Relaxed structures from a DFT study of Cr on Mo's site beside a vacancy of S in free-standing monolayer 2H-MoS2

They can include metastable forms and reference structures, such as a clean host or a free molecule. Learned potentials proposed many of the starting structures, and made any amorphous part.

A slab (CrMo35S71, charge -1, net moment 3 μB), relaxed in HSE06:
107
Lattice="18.902 0 0 -9.451 16.3696 0 0 0 19" pbc="T T F"
S 3.197 1.823 7.919
S 15.704 1.823 7.92
S -1.595 4.57 7.941
S 1.594 4.57 7.94
S -7.832 15.42 7.895
S 7.831 15.42 7.896
S 6.319 1.824 7.98
S 9.451 1.821 7.997
S 12.583 1.824 7.98
S 4.737 4.56 7.991
S 7.88 4.556 8.004
S 11.022 4.556 8.005
S 14.165 4.56 7.992
S -3.154 7.282 7.999
S 0 7.276 7.995
S 3.154 7.282 7.998
S 6.303 7.283 8.009
S 9.451 7.282 8.013
S 12.599 7.283 8.009
S -4.721 9.999 8.005
S -1.573 9.999 8.002
S 1.573 9.999 8.002
S 4.721 9.999 8.005
S 7.873 10.004 8.005
S 11.028 10.004 8.005
S -6.281 12.712 7.976
S -3.139 12.72 7.992
S 0 12.722 7.997
S 3.139 12.72 7.992
S 6.28 12.713 7.977
S 9.451 12.725 7.977
S -4.694 15.447 7.961
S 4.694 15.447 7.961
S -1.565 15.453 7.987
S 1.564 15.453 7.987
S 0 1.728 8.095
Cr 9.451 16.167 9.342
Mo 1.622 2.751 9.429
Mo 17.279 2.75 9.43
Mo 3.174 0.015 9.472
Mo 6.31 -0.001 9.524
Mo 12.592 -0.001 9.524
Mo 15.727 0.016 9.473
Mo 4.734 2.727 9.516
Mo 7.877 2.73 9.543
Mo 11.024 2.73 9.544
Mo 14.168 2.727 9.517
Mo 0 5.436 9.518
Mo -3.145 5.456 9.534
Mo 3.144 5.456 9.534
Mo 6.302 5.461 9.549
Mo -1.575 8.179 9.546
Mo 1.575 8.179 9.546
Mo -6.295 10.916 9.547
Mo -3.146 10.91 9.549
Mo 0 10.907 9.55
Mo 3.145 10.91 9.55
Mo 6.295 10.916 9.547
Mo 9.451 10.922 9.542
Mo -7.856 13.644 9.499
Mo -4.718 13.638 9.526
Mo -1.572 13.638 9.541
Mo 1.572 13.638 9.542
Mo 4.717 13.638 9.527
Mo 7.856 13.644 9.5
Mo 0 16.367 9.54
Mo 9.451 5.461 9.556
Mo 12.599 5.461 9.55
Mo -4.723 8.184 9.555
Mo 4.722 8.184 9.555
Mo 7.875 8.191 9.558
Mo 11.027 8.191 9.558
S 3.106 1.825 11.034
S 15.795 1.825 11.035
S -7.919 15.54 10.975
S 7.92 15.54 10.976
S 6.292 1.814 11.077
S 9.451 1.816 11.09
S 12.609 1.814 11.078
S -1.554 4.49 11.056
S 1.554 4.49 11.055
S 4.717 4.536 11.077
S 7.873 4.545 11.098
S 11.029 4.545 11.098
S 14.185 4.536 11.078
S 0 7.247 11.08
S -3.143 7.262 11.095
S 3.143 7.262 11.095
S 6.298 7.277 11.103
S 9.451 7.281 11.105
S 12.603 7.277 11.103
S -4.723 10.007 11.099
S -1.573 9.996 11.097
S 1.573 9.996 11.097
S 4.722 10.007 11.099
S 7.877 10.021 11.097
S 11.025 10.021 11.097
S -3.152 12.737 11.088
S 0 12.731 11.092
S 3.151 12.737 11.088
S -6.304 12.754 11.077
S 6.304 12.754 11.077
S 9.451 12.774 11.056
S -4.738 15.473 11.053
S -1.579 15.461 11.084
S 1.578 15.461 11.084
S 4.737 15.473 11.054

A slab (CrMo35S71, charge -1, net moment 1 μB), relaxed in HSE06:
107
Lattice="18.902 0 0 -9.451 16.3696 0 0 0 19" pbc="T T F"
S 3.165 1.827 7.93
S 15.752 1.827 7.933
S 1.593 4.547 7.926
S -1.581 4.552 7.923
S 7.849 15.431 7.897
S -7.875 15.451 7.911
S 0.008 1.742 7.967
S 6.308 1.823 7.989
S 9.454 1.821 8.008
S 12.6 1.821 7.993
S 7.88 4.547 8.01
S 11.028 4.546 8.011
S 14.176 4.546 7.993
S 4.733 4.551 7.99
S -3.154 7.275 7.988
S 0.001 7.285 7.971
S 3.153 7.272 7.987
S 6.303 7.273 8.003
S 9.454 7.271 8.011
S 12.602 7.272 8.006
S -4.725 10 7.998
S -1.578 10.006 7.99
S 1.574 10.005 7.988
S 4.721 9.995 7.994
S 7.874 9.995 7.995
S 11.03 9.997 7.997
S -6.294 12.725 7.974
S -3.148 12.73 7.991
S -0.002 12.732 7.994
S 3.141 12.727 7.987
S 6.282 12.713 7.967
S 9.452 12.719 7.963
S -4.713 15.457 7.967
S -1.57 15.461 7.995
S 1.57 15.461 7.996
S 4.71 15.454 7.972
Cr 9.415 16.262 9.343
Mo -1.541 2.742 9.435
Mo 1.549 2.742 9.427
Mo 3.147 0.023 9.479
Mo 6.297 0.001 9.531
Mo 9.451 -0.002 9.548
Mo 12.605 0 9.534
Mo 15.765 0.004 9.484
Mo 4.715 2.729 9.52
Mo 14.196 2.722 9.524
Mo -3.134 5.444 9.523
Mo 0.003 5.438 9.489
Mo 3.136 5.445 9.525
Mo 6.297 5.456 9.55
Mo -4.72 8.181 9.546
Mo -1.574 8.181 9.529
Mo 1.575 8.181 9.528
Mo 4.72 8.178 9.544
Mo -6.301 10.919 9.539
Mo -3.15 10.913 9.541
Mo -0.002 10.911 9.538
Mo 3.147 10.911 9.538
Mo 6.297 10.912 9.535
Mo 9.45 10.917 9.532
Mo -4.731 13.646 9.526
Mo -1.577 13.642 9.541
Mo 1.574 13.64 9.541
Mo 4.724 13.637 9.523
Mo 7.866 13.64 9.489
Mo -7.879 13.654 9.493
Mo 7.873 2.726 9.552
Mo 11.035 2.725 9.554
Mo 9.454 5.454 9.56
Mo 12.61 5.453 9.552
Mo 7.875 8.185 9.552
Mo 11.03 8.185 9.553
S 3.065 1.833 11.026
S 15.85 1.813 11.028
S -1.519 4.489 11.044
S 1.524 4.488 11.045
S 7.94 15.525 10.971
S -7.964 15.564 10.961
S 6.277 1.815 11.083
S 9.453 1.815 11.098
S 12.63 1.813 11.087
S 4.705 4.535 11.078
S 7.87 4.544 11.101
S 11.037 4.543 11.103
S 14.204 4.532 11.08
S 0.001 7.248 11.058
S -3.134 7.257 11.081
S 3.135 7.256 11.081
S 6.294 7.275 11.097
S 9.452 7.279 11.102
S 12.611 7.274 11.099
S -4.726 10.008 11.089
S -1.574 9.996 11.084
S 1.572 9.995 11.083
S 4.722 10.003 11.087
S 7.876 10.016 11.087
S 11.025 10.017 11.089
S -3.161 12.738 11.083
S -0.002 12.73 11.087
S 3.156 12.733 11.082
S 6.311 12.748 11.067
S -6.321 12.762 11.069
S 9.448 12.765 11.051
S -4.758 15.477 11.058
S -1.586 15.461 11.088
S 1.584 15.459 11.089
S 4.755 15.467 11.057

A slab (CrMo35S71, charge -2, net moment 2 μB), relaxed in r2SCAN+rVV10:
107
Lattice="19.0338 0 0 -9.5169 16.4837 0 0 0 19" pbc="T T F"
S 0 1.721 7.942
S 3.186 1.836 7.908
S 15.847 1.837 7.908
S -1.591 4.571 7.919
S 1.59 4.572 7.919
S -7.918 15.553 7.894
S -4.739 15.56 7.947
S 4.739 15.56 7.947
S 7.919 15.554 7.895
S 6.35 1.835 7.972
S 9.517 1.833 7.99
S 12.683 1.835 7.972
S 4.76 4.584 7.974
S 7.931 4.581 7.996
S 11.102 4.581 7.996
S 14.273 4.584 7.975
S -3.172 7.322 7.978
S 0 7.333 7.961
S 3.171 7.322 7.978
S 6.343 7.328 7.995
S 9.517 7.329 8.001
S 12.69 7.328 7.995
S -4.755 10.069 7.988
S -1.586 10.073 7.981
S 1.585 10.073 7.981
S 4.755 10.069 7.988
S 7.928 10.075 7.99
S 11.105 10.075 7.99
S -6.332 12.813 7.962
S -3.164 12.814 7.977
S 0 12.817 7.982
S 3.164 12.814 7.978
S 6.332 12.813 7.962
S 9.517 12.821 7.959
S -1.58 15.565 7.977
S 1.579 15.565 7.977
Cr 9.518 16.371 9.339
Mo -1.555 2.731 9.413
Mo 1.554 2.732 9.413
Mo 3.179 0.022 9.467
Mo 15.854 0.023 9.467
Mo 4.744 2.745 9.509
Mo 7.925 2.744 9.543
Mo 11.108 2.744 9.543
Mo 14.289 2.745 9.509
Mo -3.154 5.477 9.517
Mo 0 5.476 9.487
Mo 3.154 5.477 9.517
Mo 6.337 5.493 9.544
Mo 12.696 5.493 9.544
Mo -4.75 8.237 9.544
Mo -1.583 8.236 9.529
Mo 1.582 8.236 9.529
Mo 4.749 8.237 9.544
Mo -6.34 10.997 9.538
Mo -3.168 10.988 9.539
Mo 0 10.986 9.537
Mo 3.167 10.988 9.539
Mo 6.34 10.997 9.538
Mo 9.516 11.004 9.534
Mo -4.755 13.739 9.519
Mo -1.585 13.734 9.535
Mo 1.584 13.735 9.535
Mo 4.755 13.739 9.519
Mo -7.923 13.754 9.491
Mo 7.923 13.755 9.491
Mo -3.174 16.481 9.521
Mo 0 16.48 9.538
Mo 3.173 16.481 9.521
Mo 9.517 5.495 9.553
Mo 7.928 8.247 9.551
Mo 11.105 8.247 9.551
S 3.079 1.835 11.025
S 15.953 1.835 11.026
S -1.53 4.494 11.041
S 1.529 4.494 11.041
S -8.005 15.672 10.962
S 8.005 15.673 10.962
S 6.317 1.825 11.081
S 9.516 1.827 11.096
S 12.716 1.825 11.081
S 4.731 4.563 11.078
S 7.921 4.574 11.101
S 11.112 4.574 11.102
S 14.302 4.563 11.078
S -3.153 7.3 11.087
S 0 7.293 11.066
S 3.153 7.3 11.086
S 6.335 7.325 11.101
S 9.516 7.331 11.106
S 12.698 7.325 11.102
S -4.755 10.076 11.095
S -1.584 10.064 11.091
S 1.583 10.064 11.091
S 4.754 10.076 11.095
S 7.93 10.093 11.095
S 11.103 10.093 11.095
S -3.177 12.826 11.087
S 0 12.819 11.092
S 3.177 12.826 11.087
S -6.356 12.853 11.074
S 6.356 12.853 11.075
S 9.517 12.87 11.059
S -4.786 15.583 11.057
S -1.595 15.568 11.088
S 1.594 15.568 11.088
S 4.786 15.583 11.057

A slab (CrMo35S71, charge -2, net moment 4 μB), relaxed in r2SCAN+rVV10:
107
Lattice="19.0338 0 0 -9.5169 16.4837 0 0 0 19" pbc="T T F"
S 3.204 1.824 7.928
S 15.78 1.851 7.924
S -1.605 4.644 7.922
S -7.843 15.491 7.873
S 7.919 15.557 7.926
S 6.355 1.83 7.991
S 9.508 1.83 8.011
S 12.654 1.831 7.996
S 1.587 4.584 7.957
S 4.756 4.581 8.006
S 7.924 4.582 8.016
S 11.09 4.583 8.014
S 14.257 4.6 7.999
S 0.004 7.332 7.999
S 3.172 7.325 8.008
S 6.339 7.328 8.018
S 9.509 7.33 8.019
S 12.682 7.333 8.01
S -3.177 7.352 7.99
S -4.746 10.068 8.001
S -1.575 10.075 8.001
S 1.591 10.072 8.009
S 4.756 10.071 8.016
S 7.924 10.075 8.012
S 11.105 10.072 8.005
S -6.301 12.782 7.966
S -3.146 12.806 7.991
S 0.009 12.814 8.005
S 3.168 12.813 8.005
S 6.335 12.816 7.99
S 9.516 12.815 7.982
S -4.715 15.548 7.966
S -1.571 15.559 7.996
S 1.578 15.561 8.001
S 4.733 15.562 7.977
S -0.049 1.717 8.212
Cr 9.612 16.217 9.348
Mo 15.825 0.049 9.498
Mo 1.627 2.741 9.456
Mo 4.755 2.73 9.537
Mo 14.247 2.747 9.535
Mo 17.309 2.833 9.455
Mo -3.168 5.525 9.535
Mo -0.015 5.48 9.529
Mo -7.879 13.712 9.501
Mo -4.737 13.72 9.533
Mo 4.758 13.739 9.547
Mo 7.921 13.756 9.52
Mo -6.318 16.478 9.483
Mo -3.16 16.476 9.541
Mo 3.161 16.478 9.549
Mo 7.922 2.743 9.564
Mo 11.089 2.746 9.565
Mo 3.154 5.487 9.551
Mo 6.336 5.493 9.568
Mo 9.508 5.496 9.572
Mo 12.679 5.502 9.561
Mo -4.755 8.248 9.56
Mo -1.586 8.247 9.553
Mo 1.587 8.241 9.561
Mo 4.752 8.239 9.572
Mo 7.924 8.248 9.572
Mo 11.1 8.249 9.567
Mo -6.328 10.984 9.552
Mo -3.16 10.986 9.557
Mo 0.006 10.986 9.563
Mo 3.17 10.988 9.567
Mo 6.342 10.999 9.564
Mo 9.518 10.998 9.552
Mo -1.577 13.73 9.556
Mo 1.586 13.734 9.561
Mo -0.001 16.477 9.561
S -7.948 15.595 10.995
S 8.008 15.69 10.992
S 3.117 1.809 11.065
S 6.328 1.818 11.106
S 9.507 1.825 11.119
S 12.685 1.828 11.109
S 15.879 1.83 11.08
S 1.544 4.507 11.076
S -1.592 4.56 11.087
S 4.736 4.558 11.102
S 7.919 4.574 11.123
S 11.1 4.579 11.121
S 14.28 4.583 11.092
S -3.168 7.33 11.111
S -0.004 7.304 11.097
S 3.159 7.308 11.119
S 6.337 7.325 11.127
S 9.513 7.333 11.124
S 12.69 7.331 11.118
S -4.749 10.076 11.115
S -1.58 10.069 11.116
S 1.586 10.068 11.122
S 4.758 10.079 11.123
S 7.934 10.092 11.117
S 11.105 10.09 11.112
S -6.328 12.824 11.095
S -3.165 12.819 11.107
S 0.004 12.818 11.117
S 3.18 12.827 11.114
S 6.361 12.855 11.103
S 9.529 12.862 11.071
S -4.766 15.565 11.072
S -1.589 15.562 11.111
S 1.59 15.566 11.115
S 4.778 15.584 11.084

A slab (CrMo35S71, charge -2, net moment 2 μB), relaxed in HSE06:
107
Lattice="18.902 0 0 -9.451 16.3696 0 0 0 19" pbc="T T F"
S 3.164 1.825 7.923
S 15.737 1.826 7.924
S -1.585 4.552 7.929
S 1.584 4.552 7.928
S -7.84 15.431 7.896
S 7.84 15.432 7.897
S 0 1.72 7.955
S 6.307 1.824 7.985
S 9.451 1.823 8.003
S 12.595 1.825 7.985
S 4.728 4.556 7.988
S 7.876 4.552 8.009
S 11.025 4.552 8.009
S 14.173 4.556 7.988
S -3.151 7.276 7.992
S 0 7.292 7.972
S 3.151 7.276 7.991
S 6.3 7.279 8.008
S 9.451 7.279 8.014
S 12.602 7.279 8.008
S -4.72 9.999 8.002
S -1.574 10.007 7.994
S 1.574 10.007 7.994
S 4.72 10 8.002
S 7.873 10.004 8.004
S 11.029 10.004 8.004
S -6.281 12.718 7.975
S -3.14 12.726 7.991
S 0 12.73 7.996
S 3.14 12.726 7.991
S 6.282 12.719 7.975
S 9.451 12.73 7.974
S -4.699 15.451 7.961
S -1.566 15.458 7.991
S 1.566 15.458 7.991
S 4.699 15.452 7.961
Cr 9.452 16.221 9.342
Mo -1.54 2.734 9.415
Mo 1.539 2.735 9.414
Mo 3.168 0.019 9.472
Mo 6.303 -0.001 9.527
Mo 9.451 -0.001 9.544
Mo 12.598 -0.001 9.527
Mo 15.733 0.02 9.472
Mo 4.713 2.731 9.512
Mo 7.871 2.728 9.547
Mo 11.03 2.728 9.548
Mo 14.189 2.731 9.512
Mo -3.134 5.446 9.524
Mo 0 5.449 9.489
Mo 3.133 5.446 9.523
Mo 6.294 5.458 9.549
Mo 12.607 5.458 9.549
Mo -4.717 8.182 9.55
Mo -1.572 8.184 9.534
Mo 1.572 8.184 9.534
Mo 4.717 8.182 9.55
Mo -6.293 10.918 9.544
Mo -3.145 10.913 9.545
Mo 0 10.912 9.543
Mo 3.145 10.913 9.545
Mo 6.293 10.918 9.544
Mo 9.451 10.925 9.539
Mo -7.86 13.649 9.496
Mo -4.718 13.642 9.526
Mo -1.572 13.641 9.542
Mo 1.572 13.641 9.542
Mo 4.718 13.643 9.526
Mo 7.86 13.649 9.496
Mo 9.451 5.459 9.558
Mo 7.873 8.19 9.557
Mo 11.029 8.19 9.557
S 3.058 1.829 11.015
S 15.843 1.83 11.016
S -1.517 4.478 11.041
S 1.517 4.478 11.04
S -7.928 15.546 10.97
S 7.929 15.547 10.97
S 6.274 1.816 11.077
S 9.451 1.817 11.093
S 12.628 1.816 11.077
S 4.7 4.534 11.075
S 7.867 4.544 11.098
S 11.035 4.544 11.099
S 14.202 4.534 11.075
S 0 7.248 11.063
S -3.132 7.254 11.085
S 3.132 7.254 11.084
S 6.291 7.276 11.099
S 9.451 7.281 11.104
S 12.61 7.276 11.1
S -4.72 10.007 11.094
S -1.572 9.997 11.089
S 1.572 9.997 11.089
S 4.72 10.007 11.094
S 7.876 10.022 11.093
S 11.026 10.023 11.093
S -3.153 12.738 11.086
S 0 12.732 11.091
S 3.153 12.738 11.086
S -6.307 12.758 11.073
S 6.307 12.759 11.073
S 9.451 12.779 11.054
S -4.746 15.476 11.055
S -1.582 15.463 11.086
S 1.582 15.463 11.086
S 4.746 15.477 11.056

A slab (CrMo35S71, charge -2, net moment 4 μB), relaxed in HSE06:
107
Lattice="18.902 0 0 -9.451 16.3696 0 0 0 19" pbc="T T F"
S 3.189 1.808 7.935
S 15.659 1.836 7.927
S -1.594 4.622 7.922
S -7.77 15.374 7.879
S 7.853 15.446 7.929
S 6.314 1.817 8.001
S 9.442 1.817 8.02
S 12.561 1.818 8.004
S 1.581 4.565 7.961
S 4.725 4.551 8.015
S 7.869 4.55 8.025
S 11.011 4.552 8.022
S 14.155 4.569 8.006
S -3.156 7.306 7.997
S 0.005 7.283 8.01
S 3.151 7.279 8.019
S 6.296 7.278 8.029
S 9.443 7.279 8.029
S 12.593 7.284 8.019
S -4.711 9.998 8.011
S -1.562 10.005 8.013
S 1.58 10.001 8.021
S 4.723 10.001 8.027
S 7.87 10.004 8.022
S 11.028 10.001 8.015
S -6.252 12.689 7.978
S -3.121 12.715 8.003
S 0.01 12.723 8.017
S 3.144 12.723 8.016
S 6.288 12.724 7.998
S 9.45 12.726 7.994
S -4.674 15.436 7.976
S -1.557 15.449 8.008
S 1.565 15.451 8.011
S 4.693 15.452 7.985
S -0.045 1.712 8.196
Mo 1.619 2.731 9.445
Mo 17.18 2.811 9.444
Cr 9.545 16.092 9.353
Mo 15.708 0.047 9.496
Mo 4.725 2.712 9.536
Mo 14.143 2.729 9.534
Mo -0.013 5.445 9.53
Mo -3.15 5.491 9.53
Mo -7.819 13.611 9.504
Mo -4.7 13.622 9.537
Mo 4.723 13.641 9.549
Mo 7.861 13.655 9.52
Mo -6.263 16.358 9.485
Mo -3.133 16.361 9.544
Mo 3.135 16.364 9.55
Mo 7.868 2.725 9.566
Mo 11.01 2.728 9.566
Mo 3.135 5.453 9.552
Mo 6.293 5.456 9.57
Mo 9.442 5.459 9.574
Mo 12.589 5.466 9.561
Mo -4.723 8.191 9.561
Mo -1.575 8.19 9.556
Mo 1.576 8.184 9.565
Mo 4.72 8.183 9.575
Mo 7.869 8.19 9.575
Mo 11.023 8.192 9.569
Mo -6.283 10.905 9.555
Mo -3.136 10.908 9.561
Mo 0.006 10.909 9.568
Mo 3.148 10.911 9.571
Mo 6.297 10.921 9.566
Mo 9.453 10.92 9.554
Mo -1.564 13.634 9.56
Mo 1.575 13.638 9.565
Mo -0.001 16.363 9.564
S -7.874 15.478 10.996
S 7.942 15.571 10.992
S 3.097 1.8 11.052
S 6.285 1.806 11.099
S 9.441 1.813 11.113
S 12.595 1.816 11.101
S 15.76 1.814 11.069
S -1.588 4.527 11.072
S 1.537 4.479 11.066
S 4.704 4.526 11.094
S 7.865 4.543 11.117
S 11.023 4.548 11.114
S 14.182 4.553 11.082
S -3.147 7.278 11.103
S -0.005 7.252 11.092
S 3.139 7.258 11.115
S 6.294 7.274 11.121
S 9.448 7.282 11.119
S 12.602 7.28 11.111
S -4.715 10.004 11.11
S -1.569 9.998 11.112
S 1.576 9.998 11.118
S 4.726 10.009 11.118
S 7.88 10.022 11.111
S 11.028 10.019 11.106
S -6.28 12.731 11.09
S -3.141 12.728 11.104
S 0.005 12.728 11.114
S 3.158 12.738 11.109
S 6.314 12.764 11.097
S 9.462 12.773 11.062
S -4.726 15.456 11.068
S -1.575 15.454 11.107
S 1.578 15.458 11.11
S 4.741 15.476 11.077

A slab (CrMo35S71, charge +1, net moment 1 μB), relaxed in rev-vdW-DF2:
107
Lattice="19.0201 0 0 -9.5101 16.4719 0 0 0 19" pbc="T T F"
S 6.337 1.839 7.946
S 12.683 1.839 7.946
S 3.17 1.862 7.901
S 15.85 1.861 7.901
S -1.608 4.555 7.916
S 1.608 4.555 7.917
S 0 7.303 7.947
S -1.588 10.058 7.948
S 1.588 10.058 7.948
S -6.347 12.805 7.934
S -3.176 12.81 7.942
S 0 12.81 7.945
S 3.176 12.81 7.943
S 6.347 12.805 7.934
S 9.51 12.793 7.934
S -7.981 15.546 7.903
S 7.981 15.546 7.904
S -4.774 15.563 7.93
S -1.59 15.562 7.944
S 1.59 15.562 7.944
S 4.774 15.562 7.931
S 9.51 1.835 7.953
S 4.761 4.579 7.958
S 7.926 4.579 7.96
S 11.094 4.579 7.96
S 14.259 4.579 7.958
S -3.177 7.312 7.953
S 3.177 7.312 7.953
S 6.344 7.319 7.96
S 9.51 7.319 7.964
S 12.676 7.319 7.96
S -4.761 10.061 7.954
S 4.761 10.061 7.954
S 7.926 10.058 7.954
S 11.094 10.058 7.954
S 0 1.742 8.051
Cr 9.51 16.394 9.388
Mo 3.116 0.025 9.463
Mo 6.323 0.006 9.505
Mo 9.51 0.001 9.514
Mo 12.697 0.006 9.506
Mo 15.904 0.025 9.464
Mo 1.597 2.742 9.468
Mo 4.748 2.743 9.518
Mo 7.922 2.745 9.523
Mo 11.099 2.745 9.523
Mo 14.273 2.742 9.518
Mo 17.423 2.742 9.467
Mo 0 5.443 9.49
Mo -3.165 5.482 9.523
Mo 3.165 5.482 9.523
Mo 6.341 5.49 9.531
Mo 9.51 5.489 9.532
Mo 12.68 5.49 9.531
Mo -1.587 8.222 9.515
Mo 1.586 8.223 9.515
Mo 4.757 8.232 9.526
Mo 7.925 8.236 9.53
Mo 11.095 8.236 9.53
Mo 14.264 8.232 9.525
Mo -3.173 10.98 9.514
Mo 0 10.976 9.512
Mo 3.173 10.98 9.515
Mo 6.346 10.986 9.519
Mo 9.51 10.979 9.519
Mo 12.674 10.986 9.518
Mo -4.772 13.731 9.501
Mo -1.591 13.729 9.508
Mo 1.591 13.729 9.509
Mo 4.772 13.731 9.502
Mo 7.934 13.736 9.493
Mo 11.087 13.736 9.492
S -8.031 15.643 10.977
S 8.031 15.643 10.978
S 3.113 1.826 11.055
S 6.33 1.822 11.084
S 9.51 1.824 11.088
S 12.69 1.822 11.084
S 15.907 1.826 11.055
S -1.561 4.521 11.061
S 1.561 4.521 11.061
S 4.752 4.57 11.09
S 7.924 4.57 11.098
S 11.096 4.57 11.098
S 14.269 4.57 11.09
S -3.165 7.315 11.089
S 0 7.284 11.07
S 3.165 7.315 11.089
S 6.338 7.322 11.099
S 9.51 7.321 11.099
S 12.682 7.322 11.099
S -4.757 10.072 11.087
S -1.584 10.06 11.08
S 1.584 10.06 11.08
S 4.757 10.072 11.087
S 7.925 10.073 11.093
S 11.095 10.073 11.093
S -6.354 12.833 11.075
S -3.182 12.821 11.074
S 0 12.813 11.075
S 3.182 12.821 11.074
S 6.355 12.833 11.076
S 9.51 12.826 11.071
S -4.808 15.576 11.051
S -1.598 15.558 11.075
S 1.598 15.558 11.075
S 4.807 15.576 11.051

A slab (CrMo35S71), relaxed in rev-vdW-DF2:
107
Lattice="19.0201 0 0 -9.5101 16.4719 0 0 0 19" pbc="T T F"
S 0 1.747 7.916
S 6.333 1.838 7.949
S 12.687 1.838 7.949
S 3.151 1.855 7.896
S 15.87 1.855 7.895
S -1.593 4.542 7.907
S 1.593 4.542 7.908
S 0 7.314 7.939
S -6.351 12.815 7.94
S -3.175 12.811 7.948
S 3.176 12.811 7.948
S 6.352 12.815 7.94
S 9.51 12.804 7.936
S -7.995 15.574 7.91
S -4.769 15.56 7.929
S -1.589 15.562 7.949
S 1.589 15.562 7.949
S 4.77 15.56 7.928
S 7.996 15.574 7.911
S 9.51 1.836 7.96
S 4.756 4.576 7.953
S 7.925 4.577 7.967
S 11.096 4.577 7.966
S 14.265 4.576 7.952
S -3.173 7.311 7.952
S 3.174 7.311 7.952
S 6.341 7.319 7.966
S 9.51 7.32 7.971
S 12.679 7.319 7.966
S -4.761 10.064 7.96
S -1.588 10.063 7.951
S 1.588 10.063 7.951
S 4.761 10.064 7.96
S 7.926 10.063 7.962
S 11.094 10.063 7.962
S 0 12.812 7.95
Cr 0.001 0.012 9.383
Mo -1.534 2.706 9.441
Mo 1.534 2.706 9.442
Mo 3.121 0.024 9.459
Mo 6.321 0.005 9.508
Mo 9.51 0.002 9.519
Mo 12.699 0.005 9.508
Mo 15.9 0.024 9.459
Mo 4.73 2.743 9.509
Mo 7.917 2.743 9.527
Mo 11.103 2.744 9.527
Mo 14.29 2.743 9.508
Mo -3.156 5.468 9.511
Mo 0 5.45 9.477
Mo 3.156 5.468 9.511
Mo 6.334 5.487 9.531
Mo 9.51 5.489 9.537
Mo 12.687 5.487 9.531
Mo -4.751 8.231 9.528
Mo -1.584 8.224 9.513
Mo 1.584 8.224 9.513
Mo 4.752 8.231 9.528
Mo 7.924 8.237 9.536
Mo 11.097 8.237 9.536
Mo -6.346 10.993 9.524
Mo -3.173 10.982 9.519
Mo 0 10.978 9.516
Mo 3.173 10.982 9.519
Mo 6.347 10.993 9.524
Mo 9.51 10.989 9.524
Mo -4.771 13.735 9.505
Mo -1.59 13.73 9.514
Mo 1.591 13.73 9.514
Mo 4.772 13.735 9.505
Mo 7.944 13.753 9.492
Mo 11.077 13.752 9.492
S 3.079 1.821 11.042
S 15.942 1.821 11.042
S -1.536 4.495 11.043
S 1.536 4.495 11.043
S -8.043 15.68 10.967
S 8.043 15.681 10.966
S 6.312 1.826 11.082
S 9.51 1.826 11.091
S 12.708 1.826 11.082
S 4.735 4.562 11.087
S 7.918 4.569 11.1
S 11.102 4.569 11.1
S 14.285 4.562 11.087
S -3.156 7.299 11.085
S 0 7.282 11.063
S 3.156 7.3 11.085
S 6.333 7.319 11.1
S 9.51 7.322 11.105
S 12.687 7.319 11.1
S -4.756 10.072 11.09
S -1.584 10.058 11.081
S 1.584 10.058 11.082
S 4.757 10.072 11.09
S 7.925 10.078 11.097
S 11.095 10.078 11.097
S -6.362 12.847 11.076
S -3.183 12.822 11.078
S 0 12.814 11.08
S 3.183 12.822 11.078
S 6.362 12.847 11.076
S 9.51 12.841 11.076
S -4.809 15.579 11.052
S -1.6 15.561 11.079
S 1.6 15.561 11.079
S 4.809 15.579 11.052

A slab (CrMo35S71, charge -1, net moment 1 μB), relaxed in rev-vdW-DF2:
107
Lattice="19.0201 0 0 -9.5101 16.4719 0 0 0 19" pbc="T T F"
S 0 1.727 7.91
S 3.156 1.849 7.908
S 15.865 1.849 7.908
S -1.591 4.55 7.903
S 1.592 4.551 7.902
S 0 7.327 7.935
S -6.338 12.809 7.939
S 6.338 12.809 7.939
S 9.51 12.802 7.93
S -7.953 15.559 7.891
S -4.758 15.561 7.936
S 4.759 15.561 7.937
S 7.953 15.559 7.891
S 6.335 1.837 7.96
S 9.51 1.835 7.975
S 12.686 1.837 7.96
S 4.755 4.575 7.96
S 7.924 4.575 7.978
S 11.097 4.575 7.978
S 14.266 4.575 7.96
S -3.171 7.313 7.955
S 3.172 7.313 7.955
S 6.339 7.318 7.972
S 9.51 7.318 7.978
S 12.681 7.318 7.972
S -4.755 10.063 7.963
S -1.586 10.069 7.954
S 1.587 10.069 7.955
S 4.756 10.063 7.964
S 7.923 10.062 7.964
S 11.097 10.062 7.964
S -3.169 12.813 7.955
S 0 12.816 7.959
S 3.17 12.813 7.956
S -1.585 15.562 7.962
S 1.586 15.562 7.962
Cr 9.51 16.419 9.338
Mo -1.51 2.732 9.436
Mo 1.511 2.732 9.435
Mo 3.139 0.024 9.467
Mo 6.326 0.003 9.519
Mo 9.51 0 9.534
Mo 12.694 0.003 9.52
Mo 15.882 0.023 9.468
Mo 4.73 2.744 9.513
Mo 7.916 2.743 9.54
Mo 11.105 2.743 9.54
Mo 14.29 2.744 9.513
Mo -3.15 5.471 9.512
Mo 0 5.466 9.473
Mo 3.151 5.471 9.512
Mo 6.331 5.488 9.539
Mo 9.51 5.488 9.547
Mo 12.69 5.488 9.539
Mo -4.747 8.231 9.532
Mo -1.582 8.23 9.514
Mo 1.583 8.23 9.514
Mo 4.748 8.231 9.532
Mo 7.922 8.237 9.54
Mo 11.098 8.237 9.54
Mo -6.341 10.991 9.525
Mo -3.17 10.983 9.524
Mo 0 10.981 9.522
Mo 3.17 10.983 9.525
Mo 6.342 10.991 9.525
Mo 9.51 10.989 9.521
Mo -7.933 13.747 9.481
Mo -4.765 13.734 9.51
Mo -1.588 13.73 9.525
Mo 1.588 13.73 9.525
Mo 4.765 13.734 9.511
Mo 7.933 13.747 9.481
S 3.062 1.834 11.039
S 15.959 1.834 11.04
S -8.041 15.668 10.956
S 8.042 15.669 10.956
S 6.308 1.826 11.093
S 9.51 1.827 11.104
S 12.713 1.825 11.093
S -1.519 4.504 11.054
S 1.519 4.504 11.053
S 4.727 4.563 11.09
S 7.916 4.572 11.109
S 11.105 4.572 11.109
S 14.294 4.563 11.09
S -3.151 7.299 11.087
S 0 7.289 11.062
S 3.151 7.299 11.087
S 6.33 7.321 11.105
S 9.51 7.325 11.109
S 12.69 7.321 11.105
S -4.754 10.072 11.093
S -1.583 10.059 11.086
S 1.584 10.059 11.086
S 4.755 10.072 11.094
S 7.926 10.082 11.096
S 11.095 10.082 11.096
S -6.362 12.845 11.075
S -3.182 12.82 11.086
S 0 12.812 11.09
S 3.182 12.82 11.086
S 6.363 12.845 11.075
S 9.51 12.847 11.064
S -4.802 15.576 11.062
S -1.598 15.559 11.092
S 1.599 15.559 11.093
S 4.803 15.575 11.063
